Relaxed structures from a DFT study of the 180° domain wall on (010) in polar orthorhombic (Pca21) Hf0.5Zr0.5O2

They can include metastable forms and reference structures, such as a clean host or a free molecule. Learned potentials proposed many of the starting structures, and made any amorphous part.

The unit cell (Hf0.5Zr0.5O2), relaxed in r2SCAN+rVV10:
{"group": "Pc", "cell": {"a": 5.039, "b": 5.251, "c": 5.063, "beta": 90.0}, "sites": [["Hf", "2a", 0.019, 0.2821, 0.4975], ["O", "2a", 0.2083, 0.0166, 0.2463], ["O", "2a", 0.2873, 0.483, 0.7482], ["O", "2a", 0.6791, 0.1196, 0.6315], ["O", "2a", 0.822, 0.3833, 0.1379], ["Zr", "2a", 0.4843, 0.2187, 0.9985]]}

The unit cell (Hf0.5Zr0.5O2), relaxed in LDA:
{"group": "Pc", "cell": {"a": 4.997, "b": 5.197, "c": 5.014, "beta": 90.0}, "sites": [["Hf", "2a", 0.0194, 0.2826, 0.4985], ["O", "2a", 0.2075, 0.0149, 0.2454], ["O", "2a", 0.2885, 0.4848, 0.747], ["O", "2a", 0.6779, 0.1198, 0.6319], ["O", "2a", 0.823, 0.3828, 0.1379], ["Zr", "2a", 0.4836, 0.2182, 0.9993]]}

The unit cell (Hf0.5Zr0.5O2), relaxed in HSE06:
{"group": "Pc", "cell": {"a": 5.045, "b": 5.256, "c": 5.072, "beta": 90.0}, "sites": [["Hf", "2a", 0.0178, 0.2819, 0.4952], ["O", "2a", 0.2122, 0.0198, 0.2444], ["O", "2a", 0.2848, 0.4801, 0.7467], ["O", "2a", 0.6825, 0.1158, 0.637], ["O", "2a", 0.8176, 0.3858, 0.1409], ["Zr", "2a", 0.4851, 0.2186, 0.9958]]}

The unit cell (Hf0.5Zr0.5O2), relaxed in r2SCAN:
{"group": "Pc", "cell": {"a": 5.051, "b": 5.265, "c": 5.078, "beta": 90.0}, "sites": [["Hf", "2a", 0.0184, 0.282, 0.4964], ["O", "2a", 0.21, 0.0188, 0.2452], ["O", "2a", 0.2856, 0.4808, 0.7472], ["O", "2a", 0.6814, 0.1179, 0.6338], ["O", "2a", 0.8197, 0.3849, 0.1401], ["Zr", "2a", 0.4849, 0.2189, 0.9973]]}

The unit cell (Hf0.5Zr0.5O2), relaxed in PBEsol:
{"group": "Pc", "cell": {"a": 5.034, "b": 5.242, "c": 5.056, "beta": 90.0}, "sites": [["Hf", "2a", 0.0189, 0.2824, 0.4976], ["O", "2a", 0.2089, 0.0169, 0.2449], ["O", "2a", 0.2875, 0.4828, 0.7469], ["O", "2a", 0.6793, 0.1187, 0.6333], ["O", "2a", 0.8213, 0.3836, 0.1387], ["Zr", "2a", 0.4842, 0.2183, 0.9985]]}
